Relaxed surfaces of Y3O (R-3c)

Miller indices refer to the conventional cell with roughly a = 6.2 Å, c = 16.9 Å. A slab's termination, or an adsorbate's site, needn't be the most stable one. Unless it was free, the lattice is the bulk crystal's, which may come from another functional.

A (11-23) slab (12 O and 36 Y atoms), relaxed in RPBE:
48
Lattice="10.8434 0 0 -3.6145 12.9724 0 0 0 23.5248" pbc="T T F"
Y 8.844 4.201 8.842
Y 7.019 10.673 8.804
Y 1.848 4.324 8.938
O 5.342 8.989 8.888
Y 0.109 10.761 8.855
O 7.13 2.579 8.963
Y 5.358 4.094 9.025
Y 3.6 10.579 8.997
Y 8.927 0.842 9.217
Y 7.087 7.268 9.238
Y 5.54 0.692 9.315
Y 3.734 7.179 9.305
O 7.218 12.752 9.349
Y 1.903 0.839 9.443
Y 0.039 7.271 9.393
O 1.858 11.447 10.313
O 3.638 4.934 10.37
Y 7.278 2.714 11.535
Y -1.824 9.164 11.529
Y 5.461 9.177 11.532
Y -0.054 2.816 11.613
Y 1.758 9.201 11.555
Y 3.569 2.817 11.656
O 1.807 0.977 11.762
O 0 7.463 11.762
Y 0.054 12.11 11.912
Y 7.275 12.11 11.869
Y 5.382 5.749 11.993
Y 9.085 5.726 11.97
Y 1.824 5.762 11.996
Y 3.566 12.213 11.99
O 8.986 3.48 13.212
O 7.206 9.992 13.155
Y 1.712 1.115 14.082
Y -0.039 7.655 14.132
Y 8.918 1.262 14.21
O 3.626 2.175 14.176
Y 7.109 7.748 14.22
Y 5.531 1.112 14.308
Y 3.756 7.659 14.287
Y 7.243 4.348 14.527
Y 5.486 10.833 14.5
O 5.501 5.937 14.636
Y -1.848 10.603 14.587
O 3.713 12.348 14.562
Y -0.109 4.165 14.67
Y 3.824 4.253 14.721
Y 1.999 10.725 14.682

A (11-23) slab with N added as an adsorbate (1 N, 12 O and 36 Y atoms), relaxed in RPBE with the first 31 atoms held:
49
Lattice="10.8434 0 0 -3.6145 12.9724 0 0 0 23.5248" pbc="T T F"
Y 8.844 4.201 7.592
O 5.342 8.989 7.638
Y 7.019 10.673 7.554
Y 0.109 10.761 7.605
O 7.13 2.579 7.713
Y 1.848 4.324 7.688
Y 3.6 10.579 7.747
Y 5.358 4.094 7.775
Y 8.927 0.842 7.967
Y 7.087 7.268 7.988
Y 5.54 0.692 8.065
Y 3.734 7.179 8.055
Y 0.039 7.271 8.143
O 7.218 12.752 8.099
Y 1.903 0.839 8.193
O 3.638 4.934 9.12
O 1.858 11.447 9.063
Y 7.278 2.714 10.285
Y -1.824 9.164 10.279
Y 1.758 9.201 10.305
Y 5.461 9.177 10.282
Y -0.054 2.816 10.363
Y 3.569 2.817 10.406
O 1.807 0.977 10.512
O 0 7.463 10.512
Y 7.275 12.11 10.619
Y 5.382 5.749 10.743
Y 9.085 5.726 10.72
Y 1.824 5.762 10.746
Y 0.054 12.11 10.662
Y 3.566 12.213 10.74
O 8.971 3.388 11.931
O 7.213 10.002 11.933
Y 1.712 1.108 12.823
O 3.612 2.175 12.938
Y -0.123 7.624 12.905
Y 7.279 7.702 12.95
Y 8.913 1.269 12.962
Y 5.515 1.082 13.056
Y 3.798 7.642 13.081
N 8.982 6.017 13.249
Y 7.313 4.437 13.333
Y -1.833 10.648 13.327
Y 5.498 10.824 13.255
O 3.72 12.345 13.314
O 5.517 5.932 13.38
Y -0.289 4.341 13.453
Y 3.85 4.261 13.45
Y 2.021 10.719 13.452

A (11-23) slab with N added as an adsorbate (1 N, 12 O and 36 Y atoms), relaxed in RPBE with the first 31 atoms held:
49
Lattice="10.8434 0 0 -3.6145 12.9724 0 0 0 23.5248" pbc="T T F"
Y 8.844 4.201 7.592
O 5.342 8.989 7.638
Y 7.019 10.673 7.554
Y 0.109 10.761 7.605
O 7.13 2.579 7.713
Y 1.848 4.324 7.688
Y 3.6 10.579 7.747
Y 5.358 4.094 7.775
Y 8.927 0.842 7.967
Y 7.087 7.268 7.988
Y 5.54 0.692 8.065
Y 3.734 7.179 8.055
Y 0.039 7.271 8.143
O 7.218 12.752 8.099
Y 1.903 0.839 8.193
O 3.638 4.934 9.12
O 1.858 11.447 9.063
Y 7.278 2.714 10.285
Y -1.824 9.164 10.279
Y 1.758 9.201 10.305
Y 5.461 9.177 10.282
Y -0.054 2.816 10.363
Y 3.569 2.817 10.406
O 1.807 0.977 10.512
O 0 7.463 10.512
Y 7.275 12.11 10.619
Y 5.382 5.749 10.743
Y 9.085 5.726 10.72
Y 1.824 5.762 10.746
Y 0.054 12.11 10.662
Y 3.566 12.213 10.74
O 9.005 3.475 11.95
O 7.189 9.988 11.929
N 1.872 8.618 12.671
Y 1.723 1.122 12.828
O 3.652 2.151 12.906
Y -0.063 7.65 12.892
Y 8.942 1.281 12.956
Y 7.1 7.75 12.976
Y 5.571 1.097 13.073
Y 3.737 7.606 13.136
Y 5.453 10.87 13.245
Y 7.279 4.352 13.274
O 3.739 12.423 13.318
Y -0.074 4.157 13.424
O 5.563 5.893 13.399
Y -1.933 10.643 13.353
Y 1.995 10.644 13.385
Y 3.864 4.218 13.478

A (11-23) slab with N added as an adsorbate (1 N, 12 O and 36 Y atoms), relaxed in RPBE with the first 31 atoms held:
49
Lattice="10.8434 0 0 -3.6145 12.9724 0 0 0 23.5248" pbc="T T F"
Y 8.844 4.201 7.592
O 5.342 8.989 7.638
Y 7.019 10.673 7.554
Y 0.109 10.761 7.605
O 7.13 2.579 7.713
Y 1.848 4.324 7.688
Y 3.6 10.579 7.747
Y 5.358 4.094 7.775
Y 8.927 0.842 7.967
Y 7.087 7.268 7.988
Y 5.54 0.692 8.065
Y 3.734 7.179 8.055
Y 0.039 7.271 8.143
O 7.218 12.752 8.099
Y 1.903 0.839 8.193
O 3.638 4.934 9.12
O 1.858 11.447 9.063
Y 7.278 2.714 10.285
Y -1.824 9.164 10.279
Y 1.758 9.201 10.305
Y 5.461 9.177 10.282
Y -0.054 2.816 10.363
Y 3.569 2.817 10.406
O 1.807 0.977 10.512
O 0 7.463 10.512
Y 7.275 12.11 10.619
Y 5.382 5.749 10.743
Y 9.085 5.726 10.72
Y 1.824 5.762 10.746
Y 0.054 12.11 10.662
Y 3.566 12.213 10.74
O 7.234 9.992 11.949
O 8.991 3.488 11.958
N 0.03 10.01 11.986
Y 1.733 1.142 12.83
Y -0.022 7.773 12.846
Y 8.924 1.258 12.956
O 3.639 2.186 12.963
Y 3.757 7.645 13.032
Y 7.104 7.736 12.976
Y 5.548 1.115 13.082
Y 5.432 10.832 13.235
Y 7.246 4.344 13.272
Y -1.76 10.634 13.253
Y 1.807 10.723 13.262
O 3.72 12.369 13.28
Y -0.108 4.172 13.396
O 5.507 5.947 13.39
Y 3.829 4.261 13.48

A (11-23) slab with C added as an adsorbate (1 C, 12 O and 36 Y atoms), relaxed in RPBE with the first 31 atoms held:
49
Lattice="10.8434 0 0 -3.6145 12.9724 0 0 0 23.5248" pbc="T T F"
Y 8.844 4.201 7.592
O 5.342 8.989 7.638
Y 7.019 10.673 7.554
Y 0.109 10.761 7.605
O 7.13 2.579 7.713
Y 1.848 4.324 7.688
Y 3.6 10.579 7.747
Y 5.358 4.094 7.775
Y 8.927 0.842 7.967
Y 7.087 7.268 7.988
Y 5.54 0.692 8.065
Y 3.734 7.179 8.055
Y 0.039 7.271 8.143
O 7.218 12.752 8.099
Y 1.903 0.839 8.193
O 3.638 4.934 9.12
O 1.858 11.447 9.063
Y 7.278 2.714 10.285
Y -1.824 9.164 10.279
Y 1.758 9.201 10.305
Y 5.461 9.177 10.282
Y -0.054 2.816 10.363
Y 3.569 2.817 10.406
O 1.807 0.977 10.512
O 0 7.463 10.512
Y 7.275 12.11 10.619
Y 5.382 5.749 10.743
Y 9.085 5.726 10.72
Y 1.824 5.762 10.746
Y 0.054 12.11 10.662
Y 3.566 12.213 10.74
O 8.986 3.357 11.905
O 7.217 10.03 11.953
Y 1.723 1.112 12.818
Y 8.912 1.254 12.949
Y -0.064 7.657 12.929
O 3.61 2.19 12.959
Y 7.215 7.719 12.997
Y 5.512 1.098 13.058
Y 3.782 7.663 13.053
C 8.98 6.069 13.199
Y -1.851 10.676 13.341
Y 5.488 10.831 13.255
O 3.704 12.356 13.316
Y 3.842 4.289 13.443
Y 7.314 4.408 13.35
O 5.49 5.956 13.356
Y -0.297 4.336 13.472
Y 2.016 10.742 13.454

A (11-23) slab with C added as an adsorbate (1 C, 12 O and 36 Y atoms), relaxed in RPBE with the first 31 atoms held:
49
Lattice="10.8434 0 0 -3.6145 12.9724 0 0 0 23.5248" pbc="T T F"
Y 8.844 4.201 7.592
O 5.342 8.989 7.638
Y 7.019 10.673 7.554
Y 0.109 10.761 7.605
O 7.13 2.579 7.713
Y 1.848 4.324 7.688
Y 3.6 10.579 7.747
Y 5.358 4.094 7.775
Y 8.927 0.842 7.967
Y 7.087 7.268 7.988
Y 5.54 0.692 8.065
Y 3.734 7.179 8.055
Y 0.039 7.271 8.143
O 7.218 12.752 8.099
Y 1.903 0.839 8.193
O 3.638 4.934 9.12
O 1.858 11.447 9.063
Y 7.278 2.714 10.285
Y -1.824 9.164 10.279
Y 1.758 9.201 10.305
Y 5.461 9.177 10.282
Y -0.054 2.816 10.363
Y 3.569 2.817 10.406
O 1.807 0.977 10.512
O 0 7.463 10.512
Y 7.275 12.11 10.619
Y 5.382 5.749 10.743
Y 9.085 5.726 10.72
Y 1.824 5.762 10.746
Y 0.054 12.11 10.662
Y 3.566 12.213 10.74
O 9.01 3.465 11.945
O 7.195 9.984 11.919
C 1.915 8.683 12.638
Y 1.726 1.106 12.824
O 3.658 2.137 12.868
Y -0.053 7.634 12.901
Y 5.573 1.082 13.049
Y 8.947 1.259 12.956
Y 7.111 7.728 12.977
Y 3.764 7.574 13.231
Y 5.459 10.845 13.232
Y 7.291 4.334 13.281
O 3.763 12.392 13.309
Y -0.07 4.132 13.429
O 5.585 5.869 13.419
Y -1.957 10.637 13.362
Y 3.887 4.189 13.48
Y 1.949 10.703 13.493

A (11-23) slab with C added as an adsorbate (1 C, 12 O and 36 Y atoms), relaxed in RPBE with the first 31 atoms held:
49
Lattice="10.8434 0 0 -3.6145 12.9724 0 0 0 23.5248" pbc="T T F"
Y 8.844 4.201 7.592
O 5.342 8.989 7.638
Y 7.019 10.673 7.554
Y 0.109 10.761 7.605
O 7.13 2.579 7.713
Y 1.848 4.324 7.688
Y 3.6 10.579 7.747
Y 5.358 4.094 7.775
Y 8.927 0.842 7.967
Y 7.087 7.268 7.988
Y 5.54 0.692 8.065
Y 3.734 7.179 8.055
Y 0.039 7.271 8.143
O 7.218 12.752 8.099
Y 1.903 0.839 8.193
O 3.638 4.934 9.12
O 1.858 11.447 9.063
Y 7.278 2.714 10.285
Y -1.824 9.164 10.279
Y 1.758 9.201 10.305
Y 5.461 9.177 10.282
Y -0.054 2.816 10.363
Y 3.569 2.817 10.406
O 1.807 0.977 10.512
O 0 7.463 10.512
Y 7.275 12.11 10.619
Y 5.382 5.749 10.743
Y 9.085 5.726 10.72
Y 1.824 5.762 10.746
Y 0.054 12.11 10.662
Y 3.566 12.213 10.74
O 8.992 3.493 11.953
C 0.01 10.021 12.025
O 7.232 9.986 11.953
Y 1.723 1.163 12.832
O 3.642 2.19 12.941
Y -0.031 7.773 12.86
Y 8.926 1.26 12.953
Y 3.768 7.639 13.032
Y 7.091 7.739 12.975
Y 5.562 1.147 13.086
Y 5.429 10.83 13.225
Y 7.248 4.348 13.27
Y -1.807 10.656 13.331
Y 1.822 10.758 13.317
O 3.741 12.403 13.28
Y -0.107 4.175 13.399
O 5.5 5.958 13.391
Y 3.826 4.264 13.478

A (11-23) slab with O added as an adsorbate (13 O and 36 Y atoms), relaxed in RPBE with the first 31 atoms held:
49
Lattice="10.8434 0 0 -3.6145 12.9724 0 0 0 23.5248" pbc="T T F"
Y 8.844 4.201 7.592
O 5.342 8.989 7.638
Y 7.019 10.673 7.554
Y 0.109 10.761 7.605
O 7.13 2.579 7.713
Y 1.848 4.324 7.688
Y 3.6 10.579 7.747
Y 5.358 4.094 7.775
Y 8.927 0.842 7.967
Y 7.087 7.268 7.988
Y 5.54 0.692 8.065
Y 3.734 7.179 8.055
Y 0.039 7.271 8.143
O 7.218 12.752 8.099
Y 1.903 0.839 8.193
O 3.638 4.934 9.12
O 1.858 11.447 9.063
Y 7.278 2.714 10.285
Y -1.824 9.164 10.279
Y 1.758 9.201 10.305
Y 5.461 9.177 10.282
Y -0.054 2.816 10.363
Y 3.569 2.817 10.406
O 1.807 0.977 10.512
O 0 7.463 10.512
Y 7.275 12.11 10.619
Y 5.382 5.749 10.743
Y 9.085 5.726 10.72
Y 1.824 5.762 10.746
Y 0.054 12.11 10.662
Y 3.566 12.213 10.74
O 7.163 10.006 11.914
O 8.986 3.49 11.979
Y 1.724 1.13 12.832
O 3.644 2.161 12.937
Y -0.014 7.798 12.944
Y 7.085 7.752 12.935
Y 8.925 1.263 12.968
Y 3.774 7.639 13.006
Y 5.561 1.092 13.072
Y 5.45 10.842 13.247
Y 7.243 4.352 13.278
O 3.758 12.412 13.297
Y -0.102 4.183 13.406
O 5.498 5.935 13.383
Y -1.782 10.56 13.419
Y 3.834 4.241 13.474
Y 1.849 10.66 13.544
O 0.056 9.645 14.159

A (11-23) slab with O added as an adsorbate (13 O and 36 Y atoms), relaxed in RPBE with the first 31 atoms held:
49
Lattice="10.8434 0 0 -3.6145 12.9724 0 0 0 23.5248" pbc="T T F"
Y 8.844 4.201 7.592
O 5.342 8.989 7.638
Y 7.019 10.673 7.554
Y 0.109 10.761 7.605
O 7.13 2.579 7.713
Y 1.848 4.324 7.688
Y 3.6 10.579 7.747
Y 5.358 4.094 7.775
Y 8.927 0.842 7.967
Y 7.087 7.268 7.988
Y 5.54 0.692 8.065
Y 3.734 7.179 8.055
Y 0.039 7.271 8.143
O 7.218 12.752 8.099
Y 1.903 0.839 8.193
O 3.638 4.934 9.12
O 1.858 11.447 9.063
Y 7.278 2.714 10.285
Y -1.824 9.164 10.279
Y 1.758 9.201 10.305
Y 5.461 9.177 10.282
Y -0.054 2.816 10.363
Y 3.569 2.817 10.406
O 1.807 0.977 10.512
O 0 7.463 10.512
Y 7.275 12.11 10.619
Y 5.382 5.749 10.743
Y 9.085 5.726 10.72
Y 1.824 5.762 10.746
Y 0.054 12.11 10.662
Y 3.566 12.213 10.74
O 7.212 9.999 11.934
O 9 3.482 11.959
Y 1.726 1.117 12.83
O 3.631 2.185 12.921
Y 0.056 7.691 12.936
Y 8.931 1.255 12.971
Y 7.088 7.715 13.028
Y 5.549 1.157 13.06
Y 3.654 7.684 13.173
Y 5.462 10.835 13.232
Y 7.261 4.337 13.271
Y -1.91 10.629 13.307
Y -0.099 4.169 13.407
O 5.514 5.932 13.405
O 3.729 12.4 13.355
Y 3.852 4.26 13.475
Y 2.004 10.767 13.539
O 1.802 8.672 13.825
